Relaxed surfaces of Sc2S4Zr17Si25Cu6Ga3 (Amm2)

Miller indices refer to the conventional cell with roughly a = 3.7 Å, b = 3.7 Å, c = 139.4 Å. A slab's termination, or an adsorbate's site, needn't be the most stable one. Unless it was free, the lattice is the bulk crystal's, which may come from another functional.

A (001) slab (6 Cu, 3 Ga, 4 S, 2 Sc, 25 Si and 17 Zr atoms), relaxed in r2SCAN with the first 51 atoms held:
57
Lattice="3.6843 0 0 0 3.7023 0 0 0 82.0768" pbc="T T F"
Si 0 0 10.573
Si 1.842 1.851 10.568
Zr 0 1.851 12.7
Si 1.842 0 13.626
Cu 0 0 15.129
Cu 1.842 1.851 15.112
Si 0 1.851 16.675
Zr 1.842 0 17.457
Si 0 0 19.653
Ga 1.842 1.851 19.682
Zr 0 1.851 21.898
Si 1.842 0 22.599
Si 0 0 24.165
Zr 1.842 1.851 24.865
Zr 0 0 26.965
Si 1.842 1.851 27.657
Si 0 1.851 29.215
Zr 1.842 0 29.946
Ga 0 0 32.151
Si 1.842 1.851 32.177
Zr 0 1.851 34.384
Si 1.842 0 35.107
Si 0 0 36.663
Zr 1.842 1.851 37.359
Zr 0 0 39.455
Si 1.842 1.851 40.153
Si 0 1.851 41.708
Zr 1.842 0 42.436
Ga 0 0 44.649
Si 1.842 1.851 44.657
Zr 0 1.851 46.871
Si 1.842 0 47.56
Si 0 0 49.123
Zr 1.842 1.851 49.937
Si 1.842 0 52.082
Si 0 1.851 52.087
Zr 0 0 54.217
Si 1.842 1.851 55.077
Cu 1.842 0 56.62
Cu 0 1.851 56.626
Si 0 0 58.013
Zr 1.842 1.851 59.171
Si 0 0 60.321
Cu 1.842 0 61.718
Cu 0 1.851 61.715
Si 1.842 1.851 63.259
Zr 0 0 64.129
Si 1.842 0 66.262
Si 0 1.851 66.265
Zr 1.842 1.851 68.374
S 0 0 69.34
S 0 1.851 7.521
Zr 1.842 0 8.41
S 1.842 1.851 71.801
Sc 0 0 71.973
Sc 1.842 1.851 74.316
S 0 0 74.646

A (001) slab with H added as an adsorbate (12 Cu, 6 Ga, 1 H, 8 S, 4 Sc, 50 Si and 34 Zr atoms), relaxed in r2SCAN with the first 106 atoms held:
115
Lattice="3.6843 3.7023 0 -3.6843 3.7023 0 0 0 82.0768" pbc="T T F"
S 0 1.851 6.271
S 0 5.553 6.271
Zr -1.842 3.702 7.16
Zr 1.842 3.702 7.16
Si 0 0 9.323
Si -1.842 1.851 9.318
Si 1.842 1.851 9.318
Si 0 3.702 9.323
Zr 0 1.851 11.45
Zr 0 5.553 11.45
Si -1.842 3.702 12.376
Si 1.842 3.702 12.376
Cu 0 0 13.879
Cu -1.842 1.851 13.862
Cu 1.842 1.851 13.862
Cu 0 3.702 13.879
Si 0 1.851 15.425
Si 0 5.553 15.425
Zr -1.842 3.702 16.207
Zr 1.842 3.702 16.207
Si 0 0 18.403
Ga -1.842 1.851 18.432
Ga 1.842 1.851 18.432
Si 0 3.702 18.403
Zr 0 1.851 20.648
Zr 0 5.553 20.648
Si -1.842 3.702 21.349
Si 1.842 3.702 21.349
Si 0 0 22.915
Si 0 3.702 22.915
Zr -1.842 1.851 23.615
Zr 1.842 1.851 23.615
Zr 0 0 25.715
Zr 0 3.702 25.715
Si -1.842 1.851 26.407
Si 1.842 1.851 26.407
Si 0 1.851 27.965
Si 0 5.553 27.965
Zr -1.842 3.702 28.696
Zr 1.842 3.702 28.696
Ga 0 0 30.901
Si -1.842 1.851 30.927
Si 1.842 1.851 30.927
Ga 0 3.702 30.901
Zr 0 1.851 33.134
Zr 0 5.553 33.134
Si -1.842 3.702 33.857
Si 1.842 3.702 33.857
Si 0 0 35.413
Si 0 3.702 35.413
Zr -1.842 1.851 36.109
Zr 1.842 1.851 36.109
Zr 0 0 38.205
Zr 0 3.702 38.205
Si -1.842 1.851 38.903
Si 1.842 1.851 38.903
Si 0 1.851 40.458
Si 0 5.553 40.458
Zr -1.842 3.702 41.186
Zr 1.842 3.702 41.186
Ga 0 0 43.399
Si -1.842 1.851 43.407
Si 1.842 1.851 43.407
Ga 0 3.702 43.399
Zr 0 1.851 45.621
Zr 0 5.553 45.621
Si -1.842 3.702 46.31
Si 1.842 3.702 46.31
Si 0 0 47.873
Si 0 3.702 47.873
Zr -1.842 1.851 48.687
Zr 1.842 1.851 48.687
Si 0 1.851 50.837
Si -1.842 3.702 50.832
Si 1.842 3.702 50.832
Si 0 5.553 50.837
Zr 0 0 52.967
Zr 0 3.702 52.967
Si -1.842 1.851 53.827
Si 1.842 1.851 53.827
Cu 0 1.851 55.376
Cu -1.842 3.702 55.37
Cu 1.842 3.702 55.37
Cu 0 5.553 55.376
Si 0 0 56.763
Si 0 3.702 56.763
Zr -1.842 1.851 57.921
Zr 1.842 1.851 57.921
Si 0 0 59.071
Si 0 3.702 59.071
Cu 0 1.851 60.465
Cu -1.842 3.702 60.468
Cu 1.842 3.702 60.468
Cu 0 5.553 60.465
Si -1.842 1.851 62.009
Si 1.842 1.851 62.009
Zr 0 0 62.879
Zr 0 3.702 62.879
Si 0 1.851 65.015
Si -1.842 3.702 65.012
Si 1.842 3.702 65.012
Si 0 5.553 65.015
Zr -1.842 1.851 67.124
Zr 1.842 1.851 67.124
S 0 0 68.09
S 0 3.702 68.09
S -1.842 1.851 70.594
Sc 0 0 70.71
S 1.842 1.851 70.662
Sc 0 3.702 70.71
Sc -1.842 1.851 73.126
S 0 0 73.329
S 0 3.702 73.329
Sc 1.842 1.851 73.398
H 1.842 1.851 75.208

A (001) slab with H added as an adsorbate (12 Cu, 6 Ga, 1 H, 8 S, 4 Sc, 50 Si and 34 Zr atoms), relaxed in r2SCAN with the first 106 atoms held:
115
Lattice="3.6843 3.7023 0 -3.6843 3.7023 0 0 0 82.0768" pbc="T T F"
S 0 0 6.18
S 0 3.702 6.18
Sc -1.842 1.851 6.511
Sc 1.842 1.851 6.511
Sc 0 0 8.853
Sc 0 3.702 8.853
S -1.842 1.851 9.026
S 1.842 1.851 9.026
S 0 0 11.487
S 0 3.702 11.487
Zr -1.842 1.851 12.453
Zr 1.842 1.851 12.453
Si 0 1.851 14.561
Si -1.842 3.702 14.565
Si 1.842 3.702 14.565
Si 0 5.553 14.561
Zr 0 0 16.698
Zr 0 3.702 16.698
Si -1.842 1.851 17.568
Si 1.842 1.851 17.568
Cu 0 1.851 19.112
Cu -1.842 3.702 19.108
Cu 1.842 3.702 19.108
Cu 0 5.553 19.112
Si 0 0 20.506
Si 0 3.702 20.506
Zr -1.842 1.851 21.656
Zr 1.842 1.851 21.656
Si 0 0 22.814
Si 0 3.702 22.814
Cu 0 1.851 24.2
Cu -1.842 3.702 24.206
Cu 1.842 3.702 24.206
Cu 0 5.553 24.2
Si -1.842 1.851 25.75
Si 1.842 1.851 25.75
Zr 0 0 26.61
Zr 0 3.702 26.61
Si 0 1.851 28.74
Si -1.842 3.702 28.745
Si 1.842 3.702 28.745
Si 0 5.553 28.74
Zr -1.842 1.851 30.89
Zr 1.842 1.851 30.89
Si 0 0 31.704
Si 0 3.702 31.704
Si -1.842 3.702 33.266
Si 1.842 3.702 33.266
Zr 0 1.851 33.956
Zr 0 5.553 33.956
Ga 0 0 36.178
Si -1.842 1.851 36.17
Si 1.842 1.851 36.17
Ga 0 3.702 36.178
Zr -1.842 3.702 38.391
Zr 1.842 3.702 38.391
Si 0 1.851 39.119
Si 0 5.553 39.119
Si -1.842 1.851 40.674
Si 1.842 1.851 40.674
Zr 0 0 41.372
Zr 0 3.702 41.372
Zr -1.842 1.851 43.468
Zr 1.842 1.851 43.468
Si 0 0 44.164
Si 0 3.702 44.164
Si -1.842 3.702 45.72
Si 1.842 3.702 45.72
Zr 0 1.851 46.443
Zr 0 5.553 46.443
Si -1.842 1.851 48.65
Si 1.842 1.851 48.65
Ga 0 0 48.675
Ga 0 3.702 48.675
Zr -1.842 3.702 50.88
Zr 1.842 3.702 50.88
Si 0 1.851 51.612
Si 0 5.553 51.612
Si -1.842 1.851 53.17
Si 1.842 1.851 53.17
Zr 0 0 53.862
Zr 0 3.702 53.862
Zr -1.842 1.851 55.962
Zr 1.842 1.851 55.962
Si 0 0 56.662
Si 0 3.702 56.662
Si -1.842 3.702 58.228
Si 1.842 3.702 58.228
Zr 0 1.851 58.929
Zr 0 5.553 58.929
Ga -1.842 1.851 61.145
Ga 1.842 1.851 61.145
Si 0 0 61.174
Si 0 3.702 61.174
Zr -1.842 3.702 63.37
Zr 1.842 3.702 63.37
Si 0 1.851 64.151
Si 0 5.553 64.151
Cu 0 0 65.697
Cu -1.842 1.851 65.715
Cu 1.842 1.851 65.715
Cu 0 3.702 65.697
Si -1.842 3.702 67.2
Si 1.842 3.702 67.2
Zr 0 1.851 68.127
Zr 0 5.553 68.127
Si -1.842 1.851 70.108
Si 1.842 1.851 70.26
Si -0.001 3.702 70.258
Si 3.683 3.703 70.258
H -1.839 1.851 71.675
Zr 1.84 3.628 72.433
Zr -1.844 3.777 72.433
S 0.048 1.851 73.413
S -0.054 5.553 73.412

A (001) slab with CO added as an adsorbate (1 C, 12 Cu, 6 Ga, 1 O, 8 S, 4 Sc, 50 Si and 34 Zr atoms), relaxed in r2SCAN with the first 106 atoms held:
116
Lattice="3.6843 3.7023 0 -3.6843 3.7023 0 0 0 82.0768" pbc="T T F"
S 0 1.851 6.271
S 0 5.553 6.271
Zr -1.842 3.702 7.16
Zr 1.842 3.702 7.16
Si 0 0 9.323
Si -1.842 1.851 9.318
Si 1.842 1.851 9.318
Si 0 3.702 9.323
Zr 0 1.851 11.45
Zr 0 5.553 11.45
Si -1.842 3.702 12.376
Si 1.842 3.702 12.376
Cu 0 0 13.879
Cu -1.842 1.851 13.862
Cu 1.842 1.851 13.862
Cu 0 3.702 13.879
Si 0 1.851 15.425
Si 0 5.553 15.425
Zr -1.842 3.702 16.207
Zr 1.842 3.702 16.207
Si 0 0 18.403
Ga -1.842 1.851 18.432
Ga 1.842 1.851 18.432
Si 0 3.702 18.403
Zr 0 1.851 20.648
Zr 0 5.553 20.648
Si -1.842 3.702 21.349
Si 1.842 3.702 21.349
Si 0 0 22.915
Si 0 3.702 22.915
Zr -1.842 1.851 23.615
Zr 1.842 1.851 23.615
Zr 0 0 25.715
Zr 0 3.702 25.715
Si -1.842 1.851 26.407
Si 1.842 1.851 26.407
Si 0 1.851 27.965
Si 0 5.553 27.965
Zr -1.842 3.702 28.696
Zr 1.842 3.702 28.696
Ga 0 0 30.901
Si -1.842 1.851 30.927
Si 1.842 1.851 30.927
Ga 0 3.702 30.901
Zr 0 1.851 33.134
Zr 0 5.553 33.134
Si -1.842 3.702 33.857
Si 1.842 3.702 33.857
Si 0 0 35.413
Si 0 3.702 35.413
Zr -1.842 1.851 36.109
Zr 1.842 1.851 36.109
Zr 0 0 38.205
Zr 0 3.702 38.205
Si -1.842 1.851 38.903
Si 1.842 1.851 38.903
Si 0 1.851 40.458
Si 0 5.553 40.458
Zr -1.842 3.702 41.186
Zr 1.842 3.702 41.186
Ga 0 0 43.399
Si -1.842 1.851 43.407
Si 1.842 1.851 43.407
Ga 0 3.702 43.399
Zr 0 1.851 45.621
Zr 0 5.553 45.621
Si -1.842 3.702 46.31
Si 1.842 3.702 46.31
Si 0 0 47.873
Si 0 3.702 47.873
Zr -1.842 1.851 48.687
Zr 1.842 1.851 48.687
Si 0 1.851 50.837
Si -1.842 3.702 50.832
Si 1.842 3.702 50.832
Si 0 5.553 50.837
Zr 0 0 52.967
Zr 0 3.702 52.967
Si -1.842 1.851 53.827
Si 1.842 1.851 53.827
Cu 0 1.851 55.376
Cu -1.842 3.702 55.37
Cu 1.842 3.702 55.37
Cu 0 5.553 55.376
Si 0 0 56.763
Si 0 3.702 56.763
Zr -1.842 1.851 57.921
Zr 1.842 1.851 57.921
Si 0 0 59.071
Si 0 3.702 59.071
Cu 0 1.851 60.465
Cu -1.842 3.702 60.468
Cu 1.842 3.702 60.468
Cu 0 5.553 60.465
Si -1.842 1.851 62.009
Si 1.842 1.851 62.009
Zr 0 0 62.879
Zr 0 3.702 62.879
Si 0 1.851 65.015
Si -1.842 3.702 65.012
Si 1.842 3.702 65.012
Si 0 5.553 65.015
Zr -1.842 1.851 67.124
Zr 1.842 1.851 67.124
S 0 0 68.09
S 0 3.702 68.09
S 1.839 1.854 70.542
S -1.845 1.855 70.571
Sc -0.003 0.003 70.732
Sc -0.003 3.706 70.732
Sc -1.847 1.855 73.086
Sc 1.837 1.857 73.155
S -0.004 0.005 73.345
S -0.006 3.708 73.345
C -1.844 5.543 75.431
O -1.845 5.534 76.57

A (001) slab with CO added as an adsorbate (1 C, 12 Cu, 6 Ga, 1 O, 8 S, 4 Sc, 50 Si and 34 Zr atoms), relaxed in r2SCAN with the first 106 atoms held:
116
Lattice="3.6843 3.7023 0 -3.6843 3.7023 0 0 0 82.0768" pbc="T T F"
S 0 1.851 6.271
S 0 5.553 6.271
Zr -1.842 3.702 7.16
Zr 1.842 3.702 7.16
Si 0 0 9.323
Si -1.842 1.851 9.318
Si 1.842 1.851 9.318
Si 0 3.702 9.323
Zr 0 1.851 11.45
Zr 0 5.553 11.45
Si -1.842 3.702 12.376
Si 1.842 3.702 12.376
Cu 0 0 13.879
Cu -1.842 1.851 13.862
Cu 1.842 1.851 13.862
Cu 0 3.702 13.879
Si 0 1.851 15.425
Si 0 5.553 15.425
Zr -1.842 3.702 16.207
Zr 1.842 3.702 16.207
Si 0 0 18.403
Ga -1.842 1.851 18.432
Ga 1.842 1.851 18.432
Si 0 3.702 18.403
Zr 0 1.851 20.648
Zr 0 5.553 20.648
Si -1.842 3.702 21.349
Si 1.842 3.702 21.349
Si 0 0 22.915
Si 0 3.702 22.915
Zr -1.842 1.851 23.615
Zr 1.842 1.851 23.615
Zr 0 0 25.715
Zr 0 3.702 25.715
Si -1.842 1.851 26.407
Si 1.842 1.851 26.407
Si 0 1.851 27.965
Si 0 5.553 27.965
Zr -1.842 3.702 28.696
Zr 1.842 3.702 28.696
Ga 0 0 30.901
Si -1.842 1.851 30.927
Si 1.842 1.851 30.927
Ga 0 3.702 30.901
Zr 0 1.851 33.134
Zr 0 5.553 33.134
Si -1.842 3.702 33.857
Si 1.842 3.702 33.857
Si 0 0 35.413
Si 0 3.702 35.413
Zr -1.842 1.851 36.109
Zr 1.842 1.851 36.109
Zr 0 0 38.205
Zr 0 3.702 38.205
Si -1.842 1.851 38.903
Si 1.842 1.851 38.903
Si 0 1.851 40.458
Si 0 5.553 40.458
Zr -1.842 3.702 41.186
Zr 1.842 3.702 41.186
Ga 0 0 43.399
Si -1.842 1.851 43.407
Si 1.842 1.851 43.407
Ga 0 3.702 43.399
Zr 0 1.851 45.621
Zr 0 5.553 45.621
Si -1.842 3.702 46.31
Si 1.842 3.702 46.31
Si 0 0 47.873
Si 0 3.702 47.873
Zr -1.842 1.851 48.687
Zr 1.842 1.851 48.687
Si 0 1.851 50.837
Si -1.842 3.702 50.832
Si 1.842 3.702 50.832
Si 0 5.553 50.837
Zr 0 0 52.967
Zr 0 3.702 52.967
Si -1.842 1.851 53.827
Si 1.842 1.851 53.827
Cu 0 1.851 55.376
Cu -1.842 3.702 55.37
Cu 1.842 3.702 55.37
Cu 0 5.553 55.376
Si 0 0 56.763
Si 0 3.702 56.763
Zr -1.842 1.851 57.921
Zr 1.842 1.851 57.921
Si 0 0 59.071
Si 0 3.702 59.071
Cu 0 1.851 60.465
Cu -1.842 3.702 60.468
Cu 1.842 3.702 60.468
Cu 0 5.553 60.465
Si -1.842 1.851 62.009
Si 1.842 1.851 62.009
Zr 0 0 62.879
Zr 0 3.702 62.879
Si 0 1.851 65.015
Si -1.842 3.702 65.012
Si 1.842 3.702 65.012
Si 0 5.553 65.015
Zr -1.842 1.851 67.124
Zr 1.842 1.851 67.124
S 0 0 68.09
S 0 3.702 68.09
S -1.829 1.851 70.665
S 1.802 1.851 70.735
Sc -0.022 3.733 70.698
Sc -0.022 7.374 70.698
S -0.009 3.893 73.255
S -0.008 7.214 73.255
Sc -1.616 1.851 73.366
Sc 1.566 1.851 73.461
C -0.22 1.851 75.071
O 0.855 1.851 75.603
